Relaxed structures: Fd-3m MgCu2(110) on P4/mmm FePt(001)

2 cells of MgCu2(110) on 9 of FePt(001), with [1-12] along [100]; the film is strained by +2.1% and −3.7% in the plane and +1.1% along its normal. The learned potential PET-MAD placed the film on the substrate, for up to three pairs of terminations. DFT then relaxed up to 6 Å on each side of the interface, with the rest of the substrate held and the rest of the film rigid, and the same atoms of each slab alone.

The interface (40 Cu, 36 Fe, 20 Mg and 36 Pt atoms), relaxed in r2SCAN+rVV10:
132
Lattice="-8.1816 0 0 -2.7272 -8.1816 0 0 0 40.32" pbc="T T F"
Pt -9.545 -6.818 7.458
Pt -6.818 -6.818 7.458
Pt -4.091 -6.818 7.458
Pt -6.818 -4.091 7.458
Pt -4.091 -4.091 7.458
Pt -1.364 -4.091 7.458
Pt -6.818 -1.364 7.458
Pt -4.091 -1.364 7.458
Pt -1.364 -1.364 7.458
Fe -8.182 -5.454 9.313
Fe -5.454 -5.454 9.313
Fe -2.727 -5.454 9.313
Fe -8.182 -2.727 9.313
Fe -5.454 -2.727 9.313
Fe -2.727 -2.727 9.313
Fe -5.454 0 9.313
Fe -2.727 0 9.313
Fe 0 0 9.313
Pt -9.545 -6.818 11.167
Pt -6.818 -6.818 11.167
Pt -4.091 -6.818 11.167
Pt -6.818 -4.091 11.167
Pt -4.091 -4.091 11.167
Pt -1.364 -4.091 11.167
Pt -6.818 -1.364 11.167
Pt -4.091 -1.364 11.167
Pt -1.364 -1.364 11.167
Fe -8.182 -5.454 13.022
Fe -5.454 -5.454 13.022
Fe -2.727 -5.454 13.022
Fe -8.182 -2.727 13.022
Fe -5.454 -2.727 13.022
Fe -2.727 -2.727 13.022
Fe -5.454 0 13.022
Fe -2.727 0 13.022
Fe 0 0 13.022
Pt -9.545 -6.818 14.877
Pt -6.818 -6.818 14.877
Pt -4.091 -6.818 14.877
Pt -6.818 -4.091 14.877
Pt -4.091 -4.091 14.877
Pt -1.364 -4.091 14.877
Pt -6.818 -1.364 14.877
Pt -4.091 -1.364 14.877
Pt -1.364 -1.364 14.877
Fe -8.138 -8.101 16.72
Fe -5.495 -8.118 16.715
Fe -2.731 -8.08 16.695
Fe -8.162 -5.479 16.744
Fe -5.455 -5.454 16.747
Fe -2.746 -5.43 16.744
Fe -8.178 -2.829 16.695
Fe -5.414 -2.791 16.715
Fe -2.771 -2.808 16.72
Pt -6.828 -1.353 18.413
Pt -1.353 -1.375 18.412
Pt -9.556 -6.799 18.621
Pt -4.095 -6.808 18.611
Pt -9.534 -4.11 18.621
Pt -6.814 -4.101 18.611
Pt -4.091 -1.364 18.554
Pt -6.804 -6.814 18.685
Pt -4.105 -4.095 18.685
Fe -8.112 -2.61 20.349
Fe -5.608 -2.561 20.345
Fe -2.66 -2.639 20.291
Fe -2.573 -0.168 20.345
Fe -5.521 -0.089 20.292
Fe -0.071 -0.116 20.349
Fe -5.454 -5.454 20.53
Fe -2.805 -5.468 20.481
Fe -8.102 -5.442 20.481
Cu -6.702 -7.225 21.883
Cu -9.672 -7.066 21.917
Cu -9.416 -3.846 21.916
Cu -4.204 -3.683 21.884
Cu -4.082 -7.394 22.43
Cu -6.824 -3.516 22.428
Cu -8.176 -1.362 22.637
Mg -2.65 -1.725 22.944
Mg -5.522 -1.003 22.945
Cu -5.453 -5.455 23.118
Mg -8.11 -5.756 23.354
Mg -2.797 -5.154 23.354
Cu -10.347 -7.616 24.197
Cu -6.028 -7.527 24.213
Cu -4.876 -3.384 24.214
Cu -8.738 -3.293 24.196
Cu -8.189 -7.528 25.417
Cu -2.713 -3.381 25.416
Cu -4.088 -1.364 25.42
Mg -6.806 -1.852 25.47
Mg -1.369 -0.875 25.47
Mg -4.132 -6.035 25.605
Cu -9.543 -5.455 25.562
Mg -6.773 -4.875 25.604
Cu -10.229 -7.522 26.68
Cu -6.152 -7.518 26.695
Cu -8.855 -3.388 26.679
Cu -4.752 -3.392 26.694
Cu -4.087 -7.5 27.947
Mg -8.169 -5.976 27.946
Cu -5.453 -5.455 27.947
Mg -2.735 -4.933 27.948
Cu -6.814 -3.409 27.947
Mg -2.715 -1.885 27.946
Cu -8.18 -1.364 27.947
Mg -5.463 -0.842 27.948
Cu -10.218 -7.502 29.183
Cu -6.139 -7.496 29.184
Cu -8.866 -3.406 29.184
Cu -4.764 -3.411 29.183
Mg -4.095 -6.003 30.334
Mg -6.81 -4.909 30.335
Mg -6.822 -1.913 30.334
Mg -1.356 -0.818 30.335
Cu -8.179 -7.5 30.405
Cu -9.543 -5.454 30.378
Cu -2.724 -3.409 30.405
Cu -4.089 -1.363 30.378
Cu -6.177 -7.571 31.722
Cu -10.182 -7.427 31.719
Cu -8.904 -3.48 31.722
Cu -4.728 -3.337 31.719
Cu -5.453 -5.453 32.633
Cu -8.18 -1.362 32.633
Mg -8.104 -5.935 32.744
Mg -2.806 -4.976 32.744
Mg -2.65 -1.844 32.744
Mg -5.533 -0.885 32.744
Cu -4.088 -7.498 32.789
Cu -6.815 -3.408 32.789

The strained slab of Fd-3m MgCu2(110) alone (40 Cu and 20 Mg atoms), relaxed in r2SCAN+rVV10:
60
Lattice="-8.1816 0 0 -2.7272 -8.1816 0 0 0 24" pbc="T T F"
Cu -10.07 -7.46 6.57
Cu -6.282 -7.538 6.571
Cu -9.009 -3.446 6.57
Cu -4.615 -3.369 6.57
Cu -4.085 -7.499 7.609
Mg -8.138 -5.911 7.634
Mg -2.759 -4.995 7.634
Cu -6.812 -3.408 7.609
Mg -2.684 -1.82 7.634
Mg -5.486 -0.905 7.633
Cu -5.448 -5.454 7.693
Cu -8.175 -1.363 7.694
Cu -10.226 -7.495 8.899
Cu -6.125 -7.502 8.9
Cu -8.852 -3.412 8.9
Cu -4.772 -3.405 8.9
Cu -8.175 -7.499 10.155
Mg -4.072 -5.966 10.15
Cu -9.539 -5.454 10.16
Mg -6.824 -4.942 10.15
Cu -2.721 -3.408 10.155
Mg -6.799 -1.875 10.15
Cu -4.085 -1.363 10.161
Mg -1.37 -0.851 10.15
Cu -10.234 -7.498 11.336
Cu -6.116 -7.501 11.336
Cu -8.843 -3.41 11.336
Cu -4.779 -3.408 11.336
Cu -4.083 -7.499 12.586
Mg -8.166 -5.976 12.585
Cu -5.449 -5.454 12.586
Mg -2.731 -4.933 12.586
Cu -6.811 -3.409 12.586
Mg -2.711 -1.885 12.585
Cu -8.176 -1.364 12.586
Mg -5.459 -0.842 12.586
Cu -10.215 -7.501 13.822
Cu -6.135 -7.496 13.822
Cu -8.862 -3.405 13.822
Cu -4.76 -3.411 13.822
Cu -8.175 -7.5 15.044
Mg -4.091 -6.003 14.972
Cu -9.539 -5.454 15.016
Mg -6.807 -4.909 14.974
Cu -2.72 -3.409 15.044
Mg -6.818 -1.913 14.972
Cu -4.085 -1.363 15.016
Mg -1.352 -0.818 14.974
Cu -6.173 -7.571 16.361
Cu -10.178 -7.427 16.358
Cu -8.901 -3.48 16.361
Cu -4.724 -3.337 16.358
Cu -5.449 -5.453 17.271
Cu -8.176 -1.362 17.271
Cu -4.084 -7.498 17.428
Mg -8.1 -5.935 17.382
Mg -2.802 -4.975 17.383
Cu -6.812 -3.407 17.428
Mg -2.646 -1.844 17.382
Mg -5.529 -0.885 17.383

The interface (40 Cu, 36 Fe, 20 Mg and 36 Pt atoms), relaxed in r2SCAN+rVV10:
132
Lattice="-8.1816 0 0 -2.7272 -8.1816 0 0 0 40.32" pbc="T T F"
Pt -9.545 -6.818 7.056
Pt -6.818 -6.818 7.056
Pt -4.091 -6.818 7.056
Pt -6.818 -4.091 7.056
Pt -4.091 -4.091 7.056
Pt -1.364 -4.091 7.056
Pt -6.818 -1.364 7.056
Pt -4.091 -1.364 7.056
Pt -1.364 -1.364 7.056
Fe -8.182 -5.454 8.91
Fe -5.454 -5.454 8.91
Fe -2.727 -5.454 8.91
Fe -8.182 -2.727 8.91
Fe -5.454 -2.727 8.91
Fe -2.727 -2.727 8.91
Fe -5.454 0 8.91
Fe -2.727 0 8.91
Fe 0 0 8.91
Pt -9.545 -6.818 10.765
Pt -6.818 -6.818 10.765
Pt -4.091 -6.818 10.765
Pt -6.818 -4.091 10.765
Pt -4.091 -4.091 10.765
Pt -1.364 -4.091 10.765
Pt -6.818 -1.364 10.765
Pt -4.091 -1.364 10.765
Pt -1.364 -1.364 10.765
Fe -8.182 -5.454 12.62
Fe -5.454 -5.454 12.62
Fe -2.727 -5.454 12.62
Fe -8.182 -2.727 12.62
Fe -5.454 -2.727 12.62
Fe -2.727 -2.727 12.62
Fe -5.454 0 12.62
Fe -2.727 0 12.62
Fe 0 0 12.62
Pt -9.545 -6.818 14.474
Pt -6.818 -6.818 14.474
Pt -4.091 -6.818 14.474
Pt -6.818 -4.091 14.474
Pt -4.091 -4.091 14.474
Pt -1.364 -4.091 14.474
Pt -6.818 -1.364 14.474
Pt -4.091 -1.364 14.474
Pt -1.364 -1.364 14.474
Fe -8.215 -5.396 16.327
Fe -5.478 -5.347 16.289
Fe -2.675 -5.307 16.304
Fe -8.216 -2.781 16.343
Fe -8.141 -0.074 16.259
Fe -5.395 -0.057 16.328
Fe -2.821 -0.111 16.297
Fe -5.407 -2.716 16.362
Fe -2.734 -2.738 16.381
Pt -4.106 -6.817 17.843
Pt -9.575 -6.827 18.055
Pt -6.795 -6.814 18.134
Pt -6.819 -4.107 18.164
Pt -6.829 -1.37 18.175
Pt -1.323 -1.331 18.179
Pt -4.084 -4.075 18.292
Pt -1.385 -4.108 18.381
Pt -4.055 -1.331 18.367
Fe -2.986 -5.865 19.829
Fe -8.401 -8.052 19.878
Fe -8.074 -5.63 19.936
Fe -5.19 -7.779 19.958
Fe -5.546 -2.772 19.954
Fe -8.055 -2.802 20.057
Fe -2.465 -2.451 20.079
Fe -5.483 -5.305 20.175
Fe -8.215 -0.248 20.323
Cu -1.617 -4.484 21.159
Cu -4.186 -1.069 21.152
Cu -6.51 -6.776 21.973
Cu -7.434 -4.395 21.975
Cu -2.158 -0.558 22.212
Mg -9.149 -7.003 22.258
Mg -3.788 -6.337 22.308
Mg -3.793 -3.371 22.308
Cu -0.866 -2.511 22.319
Mg -6.447 -1.836 22.303
Cu -5.696 -4.825 23.48
Cu -9.647 -4.607 23.506
Cu -4.255 -0.539 23.485
Cu -0.19 -0.487 23.496
Cu -10.398 -6.673 24.738
Mg -7.694 -6.193 24.705
Cu -3.594 -4.687 24.693
Mg -7.669 -3.121 24.697
Cu -4.995 -2.638 24.701
Mg -2.258 -2.104 24.687
Cu -6.303 -0.533 24.724
Mg -4.985 -7.262 24.755
Cu -5.64 -4.673 25.935
Cu -9.723 -4.637 25.939
Cu -4.264 -0.598 25.938
Cu -8.355 -0.558 25.954
Mg -9.036 -7.233 27.18
Cu -6.319 -6.711 27.18
Mg -3.602 -6.19 27.181
Cu -7.681 -4.666 27.18
Mg -3.581 -3.142 27.18
Cu -9.046 -2.621 27.18
Mg -6.329 -2.099 27.181
Cu -2.227 -0.575 27.18
Cu -5.638 -4.67 28.419
Cu -1.558 -4.672 28.391
Cu -8.365 -0.579 28.419
Cu -4.285 -0.581 28.391
Mg -4.941 -7.238 29.608
Cu -10.416 -6.719 29.624
Mg -7.679 -6.179 29.596
Cu -3.599 -4.665 29.635
Mg -7.668 -3.147 29.608
Cu -4.961 -2.628 29.624
Mg -2.225 -2.088 29.596
Cu -6.326 -0.574 29.635
Cu -9.714 -4.683 30.821
Cu -4.259 -0.593 30.821
Cu -5.609 -4.629 30.94
Cu -8.336 -0.538 30.94
Cu -6.325 -6.721 31.979
Cu -9.053 -2.63 31.979
Mg -9.015 -7.174 32.09
Mg -3.673 -6.199 32.074
Cu -7.659 -4.663 32.073
Mg -3.561 -3.083 32.09
Mg -6.4 -2.108 32.074
Cu -2.204 -0.572 32.073
Cu -1.661 -4.71 33.147
Cu -4.388 -0.619 33.147

The strained slab of Fd-3m MgCu2(110) alone (40 Cu and 20 Mg atoms), relaxed in r2SCAN+rVV10:
60
Lattice="-8.1816 0 0 -2.7272 -8.1816 0 0 0 25.6" pbc="T T F"
Cu -1.624 -4.624 6.823
Cu -4.352 -0.533 6.823
Mg -8.999 -7.103 7.879
Mg -3.64 -6.142 7.888
Cu -7.619 -4.596 7.892
Mg -3.545 -3.012 7.879
Mg -6.367 -2.052 7.888
Cu -2.164 -0.505 7.891
Cu -6.298 -6.642 8.003
Cu -9.024 -2.551 8.003
Cu -5.568 -4.556 9.042
Cu -8.295 -0.465 9.041
Cu -9.694 -4.621 9.132
Cu -4.238 -0.531 9.132
Mg -4.912 -7.159 10.373
Cu -10.381 -6.646 10.37
Mg -7.66 -6.125 10.386
Cu -3.562 -4.599 10.36
Mg -7.639 -3.068 10.373
Cu -4.926 -2.556 10.37
Mg -2.205 -2.034 10.386
Cu -6.289 -0.507 10.359
Cu -9.692 -4.603 11.564
Cu -5.615 -4.603 11.552
Cu -8.342 -0.512 11.551
Cu -4.237 -0.512 11.564
Mg -9.004 -7.167 12.802
Cu -6.287 -6.645 12.802
Mg -3.57 -6.123 12.803
Cu -7.649 -4.599 12.803
Mg -3.55 -3.076 12.802
Cu -9.014 -2.554 12.802
Mg -6.297 -2.033 12.803
Cu -2.195 -0.508 12.803
Cu -9.708 -4.605 14.013
Cu -5.606 -4.603 14.041
Cu -8.333 -0.512 14.041
Cu -4.254 -0.514 14.013
Mg -4.909 -7.171 15.23
Cu -10.384 -6.652 15.246
Mg -7.647 -6.112 15.219
Mg -7.636 -3.08 15.23
Cu -4.929 -2.562 15.246
Mg -2.193 -2.022 15.219
Cu -3.567 -4.599 15.258
Cu -6.294 -0.508 15.258
Cu -9.682 -4.617 16.443
Cu -4.227 -0.526 16.443
Cu -5.577 -4.562 16.562
Cu -8.304 -0.472 16.562
Cu -6.294 -6.655 17.601
Cu -9.021 -2.564 17.601
Mg -8.984 -7.108 17.712
Mg -3.641 -6.133 17.696
Cu -7.627 -4.596 17.695
Mg -3.529 -3.017 17.712
Mg -6.369 -2.042 17.696
Cu -2.173 -0.506 17.695
Cu -1.629 -4.644 18.77
Cu -4.356 -0.553 18.77

The interface (40 Cu, 36 Fe, 20 Mg and 36 Pt atoms), relaxed in r2SCAN+rVV10:
132
Lattice="-8.1816 0 0 -2.7272 -8.1816 0 0 0 40.32" pbc="T T F"
Pt -9.545 -6.818 7.215
Pt -6.818 -6.818 7.215
Pt -4.091 -6.818 7.215
Pt -6.818 -4.091 7.215
Pt -4.091 -4.091 7.215
Pt -1.364 -4.091 7.215
Pt -6.818 -1.364 7.215
Pt -4.091 -1.364 7.215
Pt -1.364 -1.364 7.215
Fe -8.182 -5.454 9.07
Fe -5.454 -5.454 9.07
Fe -2.727 -5.454 9.07
Fe -8.182 -2.727 9.07
Fe -5.454 -2.727 9.07
Fe -2.727 -2.727 9.07
Fe -5.454 0 9.07
Fe -2.727 0 9.07
Fe 0 0 9.07
Pt -9.545 -6.818 10.924
Pt -6.818 -6.818 10.924
Pt -4.091 -6.818 10.924
Pt -6.818 -4.091 10.924
Pt -4.091 -4.091 10.924
Pt -1.364 -4.091 10.924
Pt -6.818 -1.364 10.924
Pt -4.091 -1.364 10.924
Pt -1.364 -1.364 10.924
Fe -8.182 -5.454 12.779
Fe -5.454 -5.454 12.779
Fe -2.727 -5.454 12.779
Fe -8.182 -2.727 12.779
Fe -5.454 -2.727 12.779
Fe -2.727 -2.727 12.779
Fe -5.454 0 12.779
Fe -2.727 0 12.779
Fe 0 0 12.779
Pt -9.545 -6.818 14.634
Pt -6.818 -6.818 14.634
Pt -4.091 -6.818 14.634
Pt -6.818 -4.091 14.634
Pt -4.091 -4.091 14.634
Pt -1.364 -4.091 14.634
Pt -6.818 -1.364 14.634
Pt -4.091 -1.364 14.634
Pt -1.364 -1.364 14.634
Fe -5.455 -5.455 16.448
Fe -2.708 -5.484 16.448
Fe -8.2 -5.425 16.448
Fe -5.549 -2.661 16.49
Fe -2.65 -2.654 16.475
Fe -8.18 -2.644 16.52
Fe -8.183 -0.084 16.52
Fe -5.531 -0.073 16.475
Fe -2.633 -0.066 16.49
Pt -6.807 -6.838 18.182
Pt -4.102 -4.071 18.181
Pt -4.091 -1.364 18.228
Pt -9.54 -6.835 18.27
Pt -1.369 -4.073 18.27
Pt -4.064 -6.804 18.356
Pt -6.845 -4.105 18.356
Pt -6.855 -1.428 18.578
Pt -1.326 -1.299 18.578
Fe -5.455 -5.455 20.017
Fe -8.14 -5.714 20.098
Fe -2.77 -5.194 20.097
Fe -2.849 -2.593 20.058
Fe -5.332 -0.135 20.058
Fe -5.635 -7.962 20.243
Fe -5.273 -2.947 20.242
Fe -10.718 -7.781 20.294
Fe -8.371 -3.128 20.293
Cu -4.091 -1.364 21.962
Cu -9.546 -5.455 22.105
Mg -6.771 -1.681 22.113
Mg -1.411 -1.048 22.113
Cu -8.106 -7.336 22.152
Mg -4.09 -6.114 22.235
Mg -6.82 -4.797 22.235
Cu -2.806 -3.575 22.153
Cu -6.064 -7.565 23.227
Cu -10.245 -7.542 23.196
Cu -8.848 -3.369 23.195
Cu -4.848 -3.344 23.229
Cu -5.456 -5.455 24.544
Mg -2.75 -1.911 24.541
Cu -8.183 -1.365 24.538
Mg -5.435 -0.818 24.541
Cu -4.078 -7.518 24.553
Mg -8.181 -5.968 24.56
Mg -2.73 -4.942 24.561
Cu -6.834 -3.393 24.553
Cu -10.203 -7.497 25.715
Cu -6.146 -7.506 25.723
Cu -8.89 -3.413 25.716
Cu -4.766 -3.405 25.723
Cu -8.182 -7.5 26.981
Mg -4.083 -5.977 26.98
Cu -9.548 -5.455 26.981
Mg -6.83 -4.934 26.982
Cu -2.728 -3.409 26.981
Mg -6.81 -1.886 26.98
Cu -4.093 -1.365 26.981
Mg -1.376 -0.843 26.982
Cu -10.234 -7.501 28.201
Cu -6.133 -7.499 28.202
Cu -8.861 -3.408 28.202
Cu -4.779 -3.41 28.201
Cu -4.092 -7.499 29.431
Mg -8.177 -5.982 29.414
Cu -5.457 -5.453 29.425
Mg -2.737 -4.931 29.416
Cu -6.82 -3.408 29.431
Mg -2.723 -1.891 29.414
Cu -8.185 -1.363 29.425
Mg -5.464 -0.84 29.416
Cu -10.218 -7.504 30.651
Cu -6.149 -7.492 30.652
Cu -8.877 -3.401 30.652
Cu -4.763 -3.413 30.651
Cu -8.184 -7.502 31.921
Mg -4.053 -5.927 31.914
Cu -9.547 -5.455 31.872
Mg -6.865 -4.983 31.916
Cu -2.73 -3.411 31.921
Mg -6.78 -1.836 31.914
Cu -4.092 -1.364 31.872
Mg -1.411 -0.892 31.916
Cu -10.378 -7.55 32.993
Cu -5.994 -7.446 32.994
Cu -4.924 -3.46 32.993
Cu -8.721 -3.355 32.994

The strained slab of Fd-3m MgCu2(110) alone (40 Cu and 20 Mg atoms), relaxed in r2SCAN+rVV10:
60
Lattice="-8.1816 0 0 -2.7272 -8.1816 0 0 0 24" pbc="T T F"
Cu -8.197 -7.498 6.585
Mg -4.031 -5.923 6.594
Mg -6.91 -4.982 6.595
Cu -2.743 -3.407 6.585
Mg -6.758 -1.833 6.594
Mg -1.456 -0.891 6.594
Cu -9.561 -5.453 6.715
Cu -4.107 -1.362 6.715
Cu -10.309 -7.572 7.619
Cu -6.085 -7.426 7.62
Cu -4.855 -3.48 7.62
Cu -8.813 -3.334 7.62
Cu -4.106 -7.498 8.977
Mg -8.19 -5.984 9.031
Cu -5.47 -5.453 8.996
Mg -2.749 -4.923 9.031
Cu -6.834 -3.408 8.977
Mg -2.736 -1.893 9.031
Cu -8.197 -1.362 8.995
Mg -5.477 -0.832 9.031
Cu -10.229 -7.492 10.153
Cu -6.164 -7.506 10.153
Cu -8.892 -3.415 10.153
Cu -4.775 -3.401 10.153
Cu -8.196 -7.498 11.416
Mg -4.097 -5.975 11.415
Cu -9.562 -5.453 11.415
Mg -6.844 -4.932 11.416
Cu -2.742 -3.408 11.416
Mg -6.824 -1.884 11.415
Cu -4.107 -1.363 11.415
Mg -1.39 -0.841 11.416
Cu -10.248 -7.499 12.635
Cu -6.147 -7.497 12.637
Cu -8.874 -3.406 12.637
Cu -4.793 -3.408 12.635
Mg -8.191 -5.98 13.849
Mg -2.736 -1.889 13.849
Cu -4.106 -7.497 13.866
Cu -5.471 -5.451 13.86
Mg -2.75 -4.929 13.85
Cu -6.833 -3.406 13.866
Cu -8.198 -1.361 13.86
Mg -5.478 -0.838 13.85
Cu -10.231 -7.502 15.086
Cu -6.163 -7.49 15.086
Cu -8.89 -3.399 15.086
Cu -4.777 -3.411 15.086
Mg -4.067 -5.925 16.348
Cu -9.56 -5.452 16.306
Mg -6.794 -1.834 16.348
Cu -4.106 -1.362 16.306
Cu -8.198 -7.5 16.356
Mg -6.879 -4.981 16.35
Cu -2.744 -3.409 16.356
Mg -1.424 -0.89 16.35
Cu -10.392 -7.548 17.427
Cu -6.008 -7.444 17.429
Cu -4.937 -3.458 17.427
Cu -8.735 -3.353 17.429
